Relaxed crystal structures

ZrGeTe3Se (Cmc21), relaxed in r2SCAN+rVV10:
{"group": "Cmc2_1", "cell": {"a": 3.949, "b": 16.822, "c": 10.538}, "sites": [["Zr", "4a", 0, 0.1559, 0], ["Ge", "4a", 0, 0.275, 0.1925], ["Te", "4a", 0, 0.1196, 0.7156], ["Se", "4a", 0, 0.2392, 0.4211], ["Te", "4a", 0, 0.3918, 0.7002], ["Te", "4a", 0, 0.4755, 0.4779]]}

TiGeTe6 (C2/m), relaxed in r2SCAN+rVV10:
{"group": "C2/m", "cell": {"a": 14.56, "b": 3.834, "c": 17.7, "beta": 101.53}, "sites": [["Ti", "4i", 0.2847, 0, 0.8081], ["Ge", "4i", 0.198, 0, 0.6599], ["Te", "4i", 0.6354, 0, 0.7995], ["Te", "4i", 0.9066, 0, 0.8925], ["Te", "4i", 0.8851, 0, 0.734], ["Te", "4i", 0.1988, 0, 0.9415], ["Te", "4i", 0.5743, 0, 0.6098], ["Te", "4i", 0.3107, 0, 0.5548]]}

TiGeTe6 (C2/m), relaxed in r2SCAN+rVV10:
{"group": "C2/m", "cell": {"a": 14.301, "b": 3.896, "c": 18.056, "beta": 98.01}, "sites": [["Ti", "4i", 0.1527, 0, 0.27], ["Ge", "4i", 0.236, 0, 0.4109], ["Te", "4i", 0.8022, 0, 0.2676], ["Te", "4i", 0.5362, 0, 0.19], ["Te", "4i", 0.5555, 0, 0.3489], ["Te", "4i", 0.2361, 0, 0.1366], ["Te", "4i", 0.6275, 0, 1.0407], ["Te", "4i", 0.8582, 0, 0.4673]]}

HfGe2Te5 (Cmcm), relaxed in r2SCAN+rVV10:
{"group": "Cmcm", "cell": {"a": 3.955, "b": 14.477, "c": 16.909}, "sites": [["Hf", "4c", 0, 0.2942, 0.25], ["Ge", "8f", 0, 0.2394, 0.4061], ["Te", "4c", 0, 0.6508, 0.25], ["Te", "8f", 0, 0.9159, 0.1683], ["Te", "8f", 0, 0.6355, 0.469]]}

HfGe2Te4Se (Cmcm), relaxed in r2SCAN+rVV10:
{"group": "Cmcm", "cell": {"a": 3.905, "b": 14.175, "c": 16.901}, "sites": [["Hf", "4c", 0, 0.2965, 0.25], ["Ge", "8f", 0, 0.2439, 0.4067], ["Se", "4c", 0, 0.6706, 0.25], ["Te", "8f", 0, 0.9264, 0.1689], ["Te", "8f", 0, 0.634, 0.4666]]}

ZrGeTe3Se (P21/m), relaxed in r2SCAN:
{"group": "P2_1/m", "cell": {"a": 11.196, "b": 3.973, "c": 8.762, "beta": 102.29}, "sites": [["Zr", "2e", 0.1479, 0.25, 0.1419], ["Ge", "2e", 0.3616, 0.25, 0.0157], ["Se", "2e", 0.1066, 0.75, 0.9261], ["Te", "2e", 0.1077, 0.75, 0.3842], ["Te", "2e", 0.3357, 0.75, 0.3207], ["Te", "2e", 0.4011, 0.75, 0.8193]]}

ZrGeTe3Se (P21/m), relaxed in r2SCAN+rVV10:
{"group": "P2_1/m", "cell": {"a": 11.102, "b": 3.944, "c": 8.469, "beta": 102.43}, "sites": [["Zr", "2e", 0.1482, 0.25, 0.1461], ["Ge", "2e", 0.3613, 0.25, 0.0159], ["Se", "2e", 0.1071, 0.75, 0.9214], ["Te", "2e", 0.1101, 0.75, 0.3987], ["Te", "2e", 0.3391, 0.75, 0.3282], ["Te", "2e", 0.4002, 0.75, 0.8122]]}

HfGeTe3Se (P21/m), relaxed in r2SCAN:
{"group": "P2_1/m", "cell": {"a": 11.147, "b": 3.957, "c": 8.755, "beta": 102.41}, "sites": [["Hf", "2e", 0.1482, 0.25, 0.1409], ["Ge", "2e", 0.361, 0.25, 0.0157], ["Se", "2e", 0.1055, 0.75, 0.9278], ["Te", "2e", 0.1072, 0.75, 0.3806], ["Te", "2e", 0.3371, 0.75, 0.3191], ["Te", "2e", 0.4011, 0.75, 0.8184]]}

ZrGeTe3Se (C2/m), relaxed in r2SCAN+rVV10:
{"group": "C2/m", "cell": {"a": 16.088, "b": 3.952, "c": 11.243, "beta": 103.37}, "sites": [["Zr", "4i", 0.3243, 0, 0.1494], ["Ge", "4i", 0.2559, 0, 0.3612], ["Se", "4i", 0.7062, 0, 0.1045], ["Te", "4i", 0.9579, 0, 0.1184], ["Te", "4i", 0.9181, 0, 0.3425], ["Te", "4i", 0.6496, 0, 0.4018]]}

ZrGeTe3Se (Pnma), relaxed in r2SCAN+rVV10:
{"group": "Pnma", "cell": {"a": 11.196, "b": 3.952, "c": 16.542}, "sites": [["Zr", "4c", 0.124, 0.25, 0.0729], ["Ge", "4c", 0.359, 0.25, 0.0086], ["Se", "4c", 0.12, 0.75, 0.9609], ["Te", "4c", 0.0404, 0.75, 0.1958], ["Te", "4c", 0.2801, 0.75, 0.167], ["Te", "4c", 0.4303, 0.75, 0.9067]]}

ZrGeTe3Se (P21/m), relaxed in r2SCAN:
{"group": "P2_1/m", "cell": {"a": 9.778, "b": 4.001, "c": 10.029, "beta": 108.86}, "sites": [["Zr", "2e", 0.1467, 0.25, 0.1751], ["Ge", "2e", 0.4094, 0.25, 0.1065], ["Se", "2e", 0.145, 0.75, 0.9882], ["Te", "2e", 0.0373, 0.75, 0.3372], ["Te", "2e", 0.3286, 0.75, 0.3848], ["Te", "2e", 0.612, 0.75, 0.1704]]}

ZrGeTe3Se (P21/m), relaxed in r2SCAN+rVV10:
{"group": "P2_1/m", "cell": {"a": 9.686, "b": 3.985, "c": 9.672, "beta": 110.2}, "sites": [["Zr", "2e", 0.1494, 0.25, 0.1837], ["Ge", "2e", 0.4136, 0.25, 0.1139], ["Se", "2e", 0.1476, 0.75, 0.9898], ["Te", "2e", 0.0352, 0.75, 0.345], ["Te", "2e", 0.3329, 0.75, 0.4054], ["Te", "2e", 0.6197, 0.75, 0.1767]]}

ZrGeTe3Se (Pnma), relaxed in r2SCAN+rVV10:
{"group": "Pnma", "cell": {"a": 16.602, "b": 3.952, "c": 10.573}, "sites": [["Zr", "4c", 0.1547, 0.25, 0.7764], ["Ge", "4c", 0.2789, 0.25, 0.9628], ["Te", "4c", 0.1135, 0.25, 0.4929], ["Se", "4c", 0.2418, 0.25, 0.1911], ["Te", "4c", 0.3852, 0.25, 0.4787], ["Te", "4c", 0.4796, 0.25, 0.2661]]}

ZrGeTe3Se (Pmn21), relaxed in r2SCAN+rVV10:
{"group": "Pmn2_1", "cell": {"a": 3.933, "b": 8.952, "c": 10.464}, "sites": [["Zr", "2a", 0, 0.8204, 0], ["Ge", "2a", 0, 0.0428, 0.1932], ["Te", "2a", 0, 0.7578, 0.7123], ["Se", "2a", 0, 0.9798, 0.4225], ["Te", "2a", 0, 0.278, 0.6994], ["Te", "2a", 0, 0.4236, 0.4696]]}
